Relaxed structures from a DFT study of interstitial O near the interface of HfO2/SiO2 on Si(001)

They can include metastable forms and reference structures, such as a clean host or a free molecule. Learned potentials proposed many of the starting structures, and made any amorphous part.

A periodic cell (H4Hf33O131Si122, charge -1, net moment 1 μB), relaxed in HSE06:
290
Lattice="10.8885 0 0 0 10.8885 0 1.0762 -0.3654 37.9438" pbc="T T T"
O 2.894 2.728 0.133
O 8.364 8.112 0.19
Si 4.064 3.86 0.28
Si 9.497 9.276 0.257
Si 1.635 1.734 0.426
Si 2.044 7.066 0.375
Si 4.147 9.393 0.404
Si 7.239 6.983 0.499
Si 7.544 1.806 0.575
Si 9.217 3.579 0.606
Si 0.288 8.168 1.528
Si 2.879 0.058 1.603
Si 5.714 2.8 1.644
Si 8.533 0.029 1.7
Si 3.072 5.475 1.704
Si 5.678 8.211 1.734
Si 0.146 2.779 1.846
Si 8.353 5.395 1.784
Si 4.322 1.39 2.956
Si 9.836 6.807 2.966
Si 1.58 9.542 2.982
Si 7.093 9.583 3.024
Si 6.973 4.117 3.142
Si 1.609 4.174 3.051
Si 4.392 6.81 3.109
Si 9.834 1.302 3.175
Si 5.697 0.044 4.345
Si 2.981 2.755 4.346
Si 8.466 8.177 4.338
Si 8.4 2.718 4.41
Si 0.264 5.513 4.406
Si 2.967 8.199 4.359
Si 0.314 -0.038 4.47
Si 5.697 5.481 4.514
Si 9.789 4.11 5.727
Si 4.363 9.554 5.708
Si 1.667 1.387 5.753
Si 7.04 1.373 5.751
Si 4.303 4.091 5.773
Si 7.122 6.85 5.767
Si 1.618 6.859 5.751
Si 9.798 9.505 5.763
Si 3.047 0.038 7.09
Si 8.428 0.006 7.072
Si 5.689 2.734 7.101
Si 0.273 2.756 7.077
Si 2.958 5.485 7.095
Si 8.451 5.46 7.118
Si 0.278 8.184 7.137
Si 5.733 8.209 7.09
Si 9.79 1.382 8.409
Si 7.052 4.089 8.442
Si 4.353 6.83 8.423
Si 1.7 9.553 8.429
Si 4.371 1.388 8.496
Si 1.621 4.12 8.454
Si 9.797 6.825 8.483
Si 7.086 9.569 8.465
Si 0.341 0.057 9.708
Si 5.749 0.034 9.844
Si 8.389 2.693 9.782
Si 3.01 2.788 9.814
Si 5.666 5.436 9.776
Si 11.16 5.467 9.817
Si 3.075 8.221 9.818
Si 8.429 8.198 9.822
Si 1.68 1.381 11.114
Si 9.746 4.068 11.077
Si 1.699 6.832 11.112
Si 6.979 6.817 11.108
Si 9.908 9.592 11.051
Si 4.381 4.084 11.244
Si 4.462 9.553 11.238
Si 7.07 1.368 11.258
Si 11.11 2.708 12.382
Si 8.347 5.436 12.37
Si 11.236 8.213 12.413
Si 8.539 -0.041 12.473
Si 3.104 0.108 12.489
Si 3.002 5.516 12.537
Si 5.674 2.693 12.68
Si 5.781 8.168 12.672
Si 9.548 7.048 13.548
Si 1.443 4.203 13.683
Si 7.893 8.908 13.667
Si 1.712 9.625 13.744
Si 9.779 1.408 13.841
Si 7.004 4.221 13.918
Si 4.196 6.933 14.031
Si 4.385 1.273 14.116
Si 10.71 5.454 14.924
Si 2.597 2.61 14.99
Si 0.532 0.267 15.053
Si 8.672 3.076 15.094
Si 5.826 5.831 15.268
O 7.98 9.336 15.254
Si 3.12 8.66 15.37
O 1.541 1.468 15.512
O 9.735 4.258 15.548
O 6.907 6.995 15.668
Si 5.061 9.929 15.895
H 0.543 6.097 16.046
O 2.923 3.474 16.344
Si 7.076 8.494 16.333
O 11.06 10.369 16.448
O 8.126 2.334 16.452
O 5.219 5.332 16.705
O 2.076 8.467 16.687
H 4.726 10.685 17.143
Si 0.988 9.402 17.461
O 8.142 8.184 17.563
Si 2.466 3.509 17.881
Si 7.842 2.737 17.984
O 9.826 6.071 18.047
O 6.383 3.439 18.055
O 0.975 4.188 18.059
Si 5.277 4.615 18.13
O 10.759 8.495 18.199
O 2.468 1.999 18.445
Si 9.418 7.615 18.366
O 9.156 3.58 18.464
O 3.751 4.251 18.591
Si 10.387 4.649 18.625
O 1.764 10.308 18.576
O 7.623 1.442 18.916
O 5.897 5.563 19.306
Si 1.909 0.82 19.369
O 11.313 1.33 19.825
O 8.922 7.703 19.923
O 6.685 10.085 20.017
O 10.605 4.835 20.216
Si 7.52 0.577 20.263
O 9.075 0.258 20.649
O 2.825 0.656 20.696
Si 6.329 5.197 20.823
Si 10.378 1.073 21.084
O 7.774 4.566 21.144
Hf 5.979 8.779 21.294
O 5.206 4.19 21.452
O 6.332 6.656 21.548
Si 9.132 8.014 21.468
O 6.947 1.31 21.583
O 3.172 5.816 21.682
Hf 9.666 4.502 21.842
O 10.021 2.454 21.938
O 4.13 8.253 21.907
O 10.225 9.043 21.862
O 2.754 3.209 22.098
Si 3.8 4.414 22.176
O 1.523 7.807 22.152
O 7.751 8.543 22.225
O 11.19 0.371 22.308
O 9.317 6.6 22.294
Si 2.968 7.246 22.391
Hf 2.985 1.116 22.597
O 5.443 10.223 22.576
O 11.217 4.827 23.181
Hf 0.715 9.315 23.204
O 2.628 10.058 23.27
Hf 7.477 6.621 23.418
Hf 6.505 0.87 23.471
O 4.737 1.856 23.532
O 1.577 1.889 23.765
O 3.767 4.603 23.841
O 6.383 4.975 23.866
Hf 10.413 1.6 23.966
O 8.365 1.971 24.012
O 8.783 4.858 24.024
O 3.273 7.243 24.063
O 5.796 7.584 24.135
Hf 1.788 3.882 24.221
Hf 4.412 9.242 24.166
O 10.638 -0.221 24.744
Hf 10.349 6.085 24.725
O 11.422 7.88 24.695
O 8.653 7.458 24.844
O 6.2 10.168 24.888
Hf 7.433 3.597 25.047
Hf 4.961 5.897 25.033
O 3.709 0.267 25.208
O 10.955 3.072 25.296
O 6.48 1.693 25.478
O 1.297 5.517 25.474
Hf 4.444 2.156 25.69
O 2.657 3.042 25.932
O 5.508 3.992 25.984
Hf 2.1 7.332 26.046
O 3.661 8.755 26.073
O 6.644 6.26 26.358
O 3.673 6.01 26.538
O 8.589 9.785 26.534
O 9.749 6.023 26.627
Hf 6.811 -0.231 26.738
Hf 8.253 7.585 26.824
Hf 10.505 10.45 26.811
O 1.44 0.78 26.907
O 7.928 3.749 26.939
O 1.242 9.133 26.919
Hf 2.996 10.458 26.988
O 9.901 1.467 27.072
Hf 0.905 2.717 27.195
O 4.644 0.968 27.405
O 6.472 8.855 27.574
Hf 6.462 4.922 27.927
O 1.891 6.912 28.102
O 9.922 7.941 28.066
O 7.22 1.158 28.167
O 10.343 3.92 28.22
Hf 8.833 2.505 28.402
O 2.193 3.804 28.358
Hf 3.34 5.484 28.534
O 4.855 3.73 28.553
O 7.983 6.17 28.574
Hf 9.92 5.862 28.764
O 5.173 6.434 28.86
O 2.736 9.701 28.949
O 10.585 10.341 28.886
Hf 11.67 8.514 29.011
Hf 5.552 1.897 29.203
O 0.887 1.878 29.392
O 7.259 3.465 29.43
Hf 5.74 8.359 29.41
O 5.377 10.499 29.667
O 3.696 1.514 29.933
O 11.027 6.927 30.137
Hf 2.327 2.979 30.229
O 9.223 1.865 30.287
O 2.854 5.116 30.414
O 7.352 8.226 30.393
Hf 10.857 0.488 30.607
Hf 3.596 10.382 30.571
O 9.513 4.637 30.78
O 4.411 8.499 30.935
O 11.72 9.357 30.913
O 5.824 2.488 31.26
Hf 7.89 3.236 31.42
O 1.907 0.836 31.631
O 1.036 3.677 31.693
Si 10.555 4.485 31.993
Si 7.687 8.41 31.96
O 3.484 3.387 32.088
O 7.048 4.923 32.105
O 9.143 7.843 32.219
Hf 11.13 7.851 32.162
O 9.851 0.111 32.304
O 2.378 7.208 32.277
O 7.442 9.953 32.344
Si 4.801 2.587 32.526
Hf 2.487 5.183 32.49
O 11.216 5.801 32.639
O 7.781 1.707 32.658
O 3.177 9.832 32.725
O 6.487 7.589 32.778
O 4.217 1.105 32.879
Si 8.383 0.251 32.952
Si 2.706 0.464 33.019
O 4.716 5.951 32.98
Hf 4.037 7.948 32.982
O 9.754 3.581 33.106
Si 6.364 5.941 33.12
O 5.418 3.288 33.858
O 11.176 8.711 33.942
O 1.901 0.775 34.342
O 2.423 5.216 34.446
O 7.183 5.843 34.526
O 8.242 0.065 34.571
Si 9.976 3.431 34.764
O 3.401 7.633 34.836
O 11.501 2.877 35.101
O 3.477 2.527 35.337
O 8.783 2.5 35.282
O 9.621 4.905 35.307
O 9.257 7.459 35.252
Si 5.102 2.785 35.392
Si 10.747 8.14 35.378
O 6.19 1.563 35.541
Si 1.948 1.948 35.472
Si 8.479 6.061 35.494
Si 2.435 6.468 35.464
Si 7.801 1.239 35.588
O 11.818 6.99 35.748
O 5.441 3.806 36.612
O 10.809 9.235 36.601
O 1.882 1.257 36.929
O 2.876 5.907 36.918
O 7.864 6.01 36.989
O 8.154 0.785 37.082
H 5.864 9.591 37.129
H 10.764 3.633 37.215
O 4.144 7.892 37.874

A periodic cell (H4Hf33O131Si122, charge -1, net moment 1 μB), relaxed in HSE06:
290
Lattice="10.8885 0 0 0 10.8885 0 1.0762 -0.3654 37.9438" pbc="T T T"
O 2.813 2.729 0.138
O 8.272 8.121 0.186
Si 3.993 3.848 0.295
Si 9.422 9.266 0.263
Si 1.558 1.728 0.422
Si 1.957 7.051 0.376
Si 4.043 9.391 0.402
Si 7.16 6.978 0.491
Si 7.466 1.802 0.579
Si 9.125 3.577 0.608
Si 0.192 8.142 1.538
Si 2.778 0.05 1.61
Si 8.437 0.017 1.702
Si 5.625 2.776 1.656
Si 2.982 5.463 1.709
Si 5.573 8.195 1.713
Si 10.939 2.762 1.836
Si 8.256 5.388 1.79
Si 4.213 1.379 2.966
Si 1.502 4.162 3.045
Si 9.728 6.797 2.984
Si 1.473 9.533 2.988
Si 6.967 9.577 3.008
Si 6.872 4.11 3.149
Si 4.291 6.808 3.111
Si 9.73 1.296 3.177
Si 2.86 2.742 4.347
Si 8.329 8.176 4.324
Si 5.569 0.022 4.354
Si 8.288 2.703 4.419
Si 0.154 5.486 4.415
Si 2.853 8.188 4.365
Si 5.585 5.473 4.517
Si 0.197 10.839 4.476
Si 9.674 4.088 5.745
Si 4.223 9.547 5.734
Si 9.643 9.508 5.747
Si 1.542 1.382 5.764
Si 6.906 1.361 5.752
Si 4.178 4.084 5.765
Si 1.5 6.844 5.752
Si 6.997 6.857 5.77
Si 2.887 0.024 7.12
Si 8.29 0.008 7.084
Si 5.546 2.72 7.096
Si 11.036 2.731 7.114
Si 2.838 5.465 7.099
Si 8.328 5.459 7.106
Si 5.597 8.204 7.109
Si 10.988 8.156 7.094
Si 6.918 4.093 8.405
Si 4.218 6.813 8.438
Si 1.448 9.544 8.394
Si 4.227 1.385 8.509
Si 9.632 1.377 8.453
Si 1.502 4.113 8.475
Si 9.681 6.791 8.494
Si 6.958 9.565 8.479
Si 2.807 8.189 9.72
Si 10.992 -0.013 9.776
Si 5.636 0.061 9.849
Si 2.843 2.758 9.85
Si 8.28 2.791 9.787
Si 5.566 5.418 9.78
Si 8.296 8.155 9.815
Si 11.039 5.442 9.862
Si 4.172 9.553 11.029
Si 1.374 1.421 11.112
Si 6.913 6.766 11.129
Si 6.968 1.476 11.234
Si 4.244 4.108 11.23
Si 9.661 4.078 11.188
Si 1.539 6.833 11.173
Si 9.665 9.497 11.176
Si 2.861 0.095 12.329
Si 5.39 8.058 12.34
Si 8.265 -0.024 12.473
Si 8.311 5.494 12.534
Si 10.736 2.492 12.552
Si 2.883 5.488 12.572
Si 11.07 8.166 12.553
Si 5.612 2.808 12.675
Si 1.369 3.986 13.53
Si 6.557 9.63 13.473
Si 1.648 9.588 13.727
Si 4.148 1.347 13.857
Si 9.691 6.84 13.942
Si 7.08 4.144 14.04
Si 4.233 6.869 14.002
Si 9.167 0.348 14.572
Si 2.449 2.527 14.954
Si 10.828 5.047 14.982
Si 5.035 10.414 15.044
Si 8.697 2.684 15.14
Si 0.508 0.083 15.201
Si 3.297 8.747 15.157
Si 6.065 6.032 15.267
O 8.543 9.78 15.344
O 1.327 1.461 15.497
O 9.823 3.843 15.541
O 7.064 7.328 15.554
Si 8.511 8.146 15.557
H 0.715 5.592 16.118
O 2.994 3.284 16.3
H 5.595 -0.143 16.386
O 8.133 2.192 16.611
O 5.432 5.652 16.736
O 2.632 8.61 16.694
O 0.496 10.207 16.665
O 9.065 7.959 17.09
Si 1.47 9.318 17.591
Si 2.7 3.371 17.875
O 6.619 3.7 17.994
Si 7.938 2.777 18.079
O 1.194 3.938 18.146
Si 5.444 4.791 18.085
O 10.229 5.877 18.098
Si 9.989 7.458 18.294
O 0.533 8.213 18.329
O 3.944 4.269 18.438
O 9.353 3.452 18.544
O 2.843 1.913 18.556
Si 10.644 4.445 18.712
O 2.163 10.245 18.738
O 7.487 1.611 19.09
O 5.936 5.677 19.357
Si 2.228 0.778 19.511
O 9.185 7.703 19.717
O 0.72 1.28 19.896
O 6.786 10.096 20.011
Si 7.649 0.57 20.288
O 10.831 4.677 20.296
O 9.256 0.292 20.407
Si 6.416 5.222 20.832
O 3.08 0.638 20.877
Si 10.52 1.047 21.04
O 7.869 4.58 21.102
Si 9.28 7.977 21.299
Hf 6.072 8.815 21.307
O 5.324 4.179 21.463
O 6.413 6.673 21.575
O 7.23 1.169 21.721
O 3.298 5.786 21.7
O 10.381 8.987 21.725
O 10.108 2.407 21.909
Hf 9.757 4.46 21.852
O 4.226 8.252 21.924
O 7.906 8.538 22.073
O 2.898 3.176 22.202
Si 3.934 4.395 22.223
O 9.404 6.574 22.162
O 1.622 7.747 22.168
O 11.177 0.308 22.331
Si 3.077 7.219 22.396
O 5.504 10.259 22.608
Hf 3.201 1.067 22.789
O 11.314 4.803 23.189
Hf 0.777 9.271 23.171
O 2.68 9.99 23.305
Hf 7.619 6.635 23.366
Hf 6.649 0.848 23.573
O 4.956 1.942 23.598
O 1.653 1.843 23.761
Hf 10.502 1.565 23.943
O 3.889 4.619 23.879
O 6.511 5.009 23.865
O 8.894 4.873 23.995
O 8.472 2.009 24.051
O 3.396 7.23 24.071
O 5.931 7.611 24.106
Hf 4.509 9.203 24.149
Hf 1.894 3.849 24.208
Hf 10.467 6.057 24.743
O 11.517 7.85 24.686
O 10.688 10.636 24.742
O 8.768 7.459 24.819
O 6.273 10.16 24.935
Hf 5.086 5.926 25.025
O 3.77 0.349 25.11
Hf 7.551 3.62 25.054
O 11.053 3.066 25.283
O 1.415 5.503 25.481
O 6.627 1.684 25.569
Hf 4.583 2.199 25.733
O 2.765 3.024 25.925
O 5.63 4.017 25.974
Hf 2.201 7.332 26.035
O 3.751 8.79 26.051
O 6.74 6.276 26.364
O 3.793 6.037 26.536
O 8.654 9.782 26.55
O 9.83 6.01 26.625
Hf 6.875 -0.231 26.792
Hf 8.341 7.59 26.81
Hf 10.572 10.447 26.803
O 1.5 0.784 26.875
O 1.321 9.135 26.895
Hf 3.065 10.485 26.935
O 8.027 3.767 26.952
O 9.969 1.468 27.077
Hf 0.973 2.719 27.179
O 4.734 0.919 27.383
O 6.543 8.837 27.591
Hf 6.547 4.927 27.929
O 10.012 7.941 28.045
O 1.983 6.915 28.09
O 7.301 1.148 28.224
O 10.427 3.923 28.225
O 2.272 3.794 28.342
Hf 8.913 2.51 28.412
O 4.937 3.699 28.503
Hf 3.414 5.473 28.517
O 8.065 6.18 28.572
Hf 9.995 5.864 28.764
O 5.249 6.409 28.873
O 2.807 9.729 28.9
O 10.656 10.337 28.882
Hf 0.866 8.52 28.995
Hf 5.624 1.893 29.227
O 0.946 1.873 29.374
O 7.325 3.469 29.437
Hf 5.786 8.348 29.41
O 5.434 10.501 29.678
O 3.754 1.521 29.918
O 11.102 6.94 30.128
Hf 2.374 2.978 30.221
O 9.301 1.883 30.299
O 2.914 5.114 30.395
O 7.396 8.217 30.389
Hf 3.639 10.384 30.549
Hf 10.915 0.489 30.601
O 9.56 4.659 30.765
O 4.435 8.497 30.919
O 0.918 9.364 30.901
O 5.869 2.504 31.266
Hf 7.949 3.248 31.425
O 1.96 0.852 31.614
O 1.076 3.692 31.677
Si 10.597 4.502 31.982
Si 7.729 8.403 31.955
O 3.519 3.39 32.076
O 7.079 4.928 32.091
O 9.186 7.836 32.202
Hf 11.176 7.868 32.155
O 9.894 0.094 32.29
O 2.411 7.221 32.271
O 7.485 9.947 32.335
Si 4.838 2.602 32.528
Hf 2.53 5.194 32.473
O 7.827 1.701 32.637
O 11.257 5.816 32.63
O 3.223 9.845 32.717
O 6.52 7.59 32.768
Si 8.426 0.245 32.94
O 4.259 1.119 32.885
Si 2.749 0.477 33.008
O 4.738 5.958 32.952
Hf 4.067 7.959 32.98
O 9.775 3.598 33.084
Si 6.385 5.941 33.103
O 5.428 3.314 33.865
O 11.178 8.724 33.939
O 1.912 0.781 34.314
O 2.446 5.213 34.428
O 7.184 5.835 34.514
O 8.264 0.069 34.559
Si 9.979 3.437 34.749
O 3.42 7.621 34.827
O 11.502 2.881 35.082
O 9.252 7.455 35.241
O 3.474 2.521 35.328
O 8.781 2.506 35.253
O 9.623 4.908 35.294
Si 5.097 2.786 35.39
Si 2.439 6.463 35.45
Si 10.741 8.14 35.37
O 6.188 1.565 35.51
Si 1.943 1.947 35.454
Si 8.476 6.058 35.486
Si 7.8 1.244 35.565
O 11.82 6.991 35.716
O 5.412 3.785 36.632
O 10.779 9.214 36.609
O 1.842 1.249 36.904
O 2.839 5.889 36.911
O 7.838 5.995 36.97
O 8.125 0.796 37.065
H 5.755 9.598 37.128
H 10.666 3.619 37.211
O 4.026 7.902 37.874

A periodic cell (H4Hf33O131Si122, charge -2), relaxed in HSE06:
290
Lattice="10.8885 0 0 0 10.8885 0 1.0762 -0.3654 37.9438" pbc="T T T"
O 2.856 2.718 0.122
O 8.32 8.107 0.174
Si 4.031 3.842 0.295
Si 9.462 9.26 0.267
Si 1.6 1.723 0.428
Si 2.004 7.053 0.381
Si 4.099 9.385 0.43
Si 7.201 6.974 0.501
Si 7.504 1.793 0.588
Si 9.17 3.568 0.624
Si 0.24 8.144 1.548
Si 2.825 0.047 1.627
Si 8.481 0.009 1.714
Si 5.667 2.774 1.664
Si 3.024 5.458 1.716
Si 5.63 8.191 1.746
Si 8.303 5.386 1.8
Si 0.102 2.759 1.853
Si 4.265 1.376 2.988
Si 9.78 6.793 3.001
Si 1.523 9.528 3.006
Si 7.031 9.569 3.049
Si 1.557 4.156 3.072
Si 4.34 6.796 3.13
Si 9.781 1.288 3.19
Si 6.92 4.104 3.16
Si 5.628 0.024 4.385
Si 2.921 2.739 4.381
Si 8.344 2.703 4.433
Si 0.21 5.488 4.441
Si 2.908 8.184 4.386
Si 8.398 8.165 4.371
Si 5.639 5.461 4.54
Si 0.248 10.834 4.498
Si 1.598 1.371 5.79
Si 6.973 1.367 5.78
Si 4.245 4.077 5.809
Si 9.727 4.088 5.769
Si 1.56 6.846 5.786
Si 7.052 6.836 5.804
Si 4.282 9.539 5.76
Si 9.726 9.496 5.798
Si 8.352 0.001 7.108
Si 0.206 2.729 7.131
Si 5.626 2.724 7.149
Si 2.903 5.471 7.136
Si 5.654 8.188 7.137
Si 2.949 0.016 7.152
Si 8.389 5.448 7.156
Si 11.085 8.16 7.169
Si 4.294 1.372 8.536
Si 9.707 1.361 8.473
Si 1.556 4.115 8.492
Si 6.993 4.091 8.492
Si 4.284 6.809 8.496
Si 9.737 6.8 8.54
Si 1.572 9.532 8.495
Si 7.015 9.554 8.496
Si 11.074 -0.002 9.818
Si 8.35 2.728 9.84
Si 5.665 0.004 9.874
Si 2.919 2.768 9.852
Si 11.092 5.433 9.89
Si 5.65 5.459 9.861
Si 2.952 8.192 9.864
Si 8.349 8.176 9.859
Si 1.484 1.432 11.133
Si 7.022 1.36 11.244
Si 9.73 4.04 11.211
Si 1.588 6.821 11.216
Si 6.933 6.882 11.229
Si 4.366 9.495 11.244
Si 9.718 9.537 11.216
Si 4.301 4.107 11.251
Si 2.938 0.083 12.366
Si 8.351 5.498 12.461
Si 8.321 -0.062 12.597
Si 10.881 2.512 12.591
Si 5.657 2.711 12.62
Si 2.962 5.506 12.605
Si 11.098 8.18 12.564
Si 5.763 8.277 12.759
Si 1.477 4.003 13.592
Si 1.643 9.624 13.745
Si 4.251 1.289 13.907
Si 7.042 4.156 13.88
Si 9.696 6.816 13.895
Si 4.279 6.9 14.018
Si 9.29 0.914 14.488
Si 7.259 9.805 14.535
Si 2.57 2.523 14.993
Si 10.938 5.168 14.982
Si 0.506 0.182 15.186
Si 8.667 3.041 15.164
Si 3.285 8.74 15.178
Si 5.061 10.382 15.242
Si 5.896 5.717 15.261
O 8.212 0.005 15.44
Si 8.217 7.842 15.462
O 1.496 1.429 15.564
O 9.856 4.084 15.634
O 7.059 6.732 15.787
H 0.817 5.797 16.086
O 3.018 3.324 16.358
O 7.836 2.685 16.54
O 11.306 10.241 16.621
H 5.077 -0.005 16.656
O 5.296 5.15 16.688
O 2.545 8.591 16.69
O 8.947 8.028 16.961
Si 1.362 9.313 17.534
Si 2.578 3.368 17.895
O 10.063 5.894 18.028
Si 7.813 2.797 18.114
O 1.056 3.934 18.087
Si 5.284 4.651 18.193
Si 9.84 7.489 18.179
O 11.282 8.217 18.249
O 2.693 1.888 18.531
O 6.416 3.532 18.495
O 9.237 3.457 18.596
O 3.762 4.245 18.61
Si 10.518 4.477 18.65
O 2.045 10.2 18.729
O 7.606 1.397 18.878
O 5.795 5.739 19.315
Si 2.1 0.741 19.47
O 9.075 7.737 19.645
O 0.589 1.235 19.858
O 6.704 10.055 19.962
Si 7.577 0.525 20.209
O 10.76 4.742 20.232
O 9.152 0.218 20.516
O 2.958 0.625 20.843
Si 6.346 5.228 20.759
Si 10.43 1.023 21.034
O 7.807 4.61 21.061
Si 9.217 7.982 21.228
Hf 6.01 8.781 21.254
O 5.273 4.182 21.427
O 6.346 6.665 21.54
O 7.069 1.223 21.58
O 3.243 5.784 21.679
O 10.337 8.964 21.685
Hf 9.704 4.469 21.783
O 10.054 2.41 21.877
O 4.165 8.252 21.927
O 7.848 8.533 22.027
O 9.346 6.578 22.102
O 2.837 3.18 22.169
Si 3.885 4.391 22.184
O 1.565 7.734 22.161
O 11.123 0.306 22.322
Si 3.021 7.21 22.383
O 5.464 10.242 22.554
Hf 3.119 1.063 22.735
O 11.26 4.802 23.147
Hf 0.718 9.266 23.139
Hf 7.572 6.622 23.308
O 2.623 9.988 23.283
Hf 6.586 0.865 23.466
O 4.884 1.929 23.541
O 1.596 1.85 23.734
O 3.847 4.608 23.846
O 6.463 5.002 23.84
Hf 10.448 1.573 23.917
O 8.412 1.999 23.98
O 8.845 4.872 23.954
O 3.346 7.217 24.056
O 5.885 7.602 24.076
Hf 4.469 9.2 24.103
Hf 1.844 3.855 24.166
Hf 10.419 6.056 24.699
O 11.462 7.856 24.668
O 10.643 10.646 24.725
O 8.716 7.45 24.775
O 6.229 10.177 24.872
Hf 7.504 3.614 25.014
Hf 5.041 5.923 24.996
O 3.72 0.348 25.088
O 11.002 3.073 25.258
O 1.368 5.506 25.441
O 6.573 1.693 25.497
Hf 4.534 2.196 25.679
O 2.716 3.029 25.891
O 5.587 4.016 25.954
Hf 2.158 7.334 26.003
O 3.711 8.789 26.016
O 6.695 6.284 26.343
O 3.749 6.034 26.511
O 8.619 9.78 26.509
O 9.788 6.015 26.589
Hf 6.841 -0.219 26.723
Hf 8.305 7.589 26.765
Hf 10.538 10.446 26.777
O 1.466 0.787 26.861
O 7.987 3.766 26.914
O 1.289 9.14 26.872
Hf 3.034 10.485 26.905
O 9.936 1.468 27.05
Hf 0.943 2.725 27.147
O 4.698 0.934 27.348
O 6.5 8.862 27.553
Hf 6.513 4.93 27.899
O 9.981 7.947 28.01
O 1.942 6.916 28.063
O 7.262 1.159 28.167
O 10.391 3.929 28.194
O 2.239 3.804 28.317
Hf 8.877 2.513 28.378
O 4.905 3.716 28.498
Hf 3.384 5.484 28.494
O 8.034 6.182 28.545
Hf 9.966 5.874 28.729
O 5.218 6.427 28.845
O 2.784 9.728 28.876
O 10.626 10.341 28.862
Hf 0.836 8.524 28.97
Hf 5.595 1.894 29.195
O 0.922 1.883 29.362
O 7.3 3.474 29.41
Hf 5.766 8.365 29.38
O 5.407 10.518 29.658
O 3.726 1.527 29.893
O 11.067 6.949 30.101
Hf 2.356 2.99 30.198
O 9.268 1.877 30.264
O 2.887 5.124 30.375
O 7.375 8.238 30.365
Hf 3.609 10.389 30.528
Hf 10.893 0.496 30.577
O 9.547 4.65 30.756
O 4.423 8.509 30.896
O 0.904 9.368 30.878
O 5.855 2.501 31.243
Hf 7.93 3.25 31.398
O 1.942 0.854 31.602
O 1.068 3.693 31.667
Si 7.718 8.417 31.931
Si 10.587 4.5 31.972
O 3.517 3.401 32.054
O 7.075 4.93 32.084
Hf 11.166 7.873 32.139
O 9.177 7.852 32.174
O 9.884 0.106 32.273
O 2.405 7.224 32.252
O 7.476 9.959 32.322
Si 4.83 2.605 32.512
Hf 2.521 5.197 32.461
O 7.821 1.712 32.622
O 11.249 5.821 32.607
O 6.518 7.597 32.749
O 3.208 9.848 32.699
Si 8.418 0.256 32.929
O 4.244 1.124 32.862
O 4.74 5.966 32.942
Si 2.736 0.481 32.994
Hf 4.061 7.965 32.96
O 9.783 3.599 33.085
Si 6.388 5.949 33.096
O 5.428 3.306 33.851
O 11.175 8.721 33.925
O 1.915 0.786 34.309
O 2.453 5.226 34.415
O 8.267 0.077 34.547
O 7.192 5.849 34.506
Si 9.991 3.441 34.75
O 3.422 7.635 34.808
O 11.515 2.884 35.083
O 8.793 2.507 35.249
O 9.261 7.46 35.232
O 3.485 2.524 35.318
O 9.628 4.912 35.29
Si 5.109 2.787 35.386
Si 2.451 6.472 35.444
Si 10.75 8.143 35.366
O 6.203 1.566 35.505
Si 1.956 1.947 35.459
Si 8.482 6.064 35.488
Si 7.815 1.246 35.57
O 11.829 6.992 35.701
O 5.434 3.787 36.623
O 10.803 9.215 36.604
O 1.871 1.248 36.907
O 2.867 5.911 36.902
O 7.854 6.004 36.974
O 8.152 0.799 37.065
H 10.7 3.604 37.219
H 5.818 9.591 37.157
O 4.092 7.892 37.883
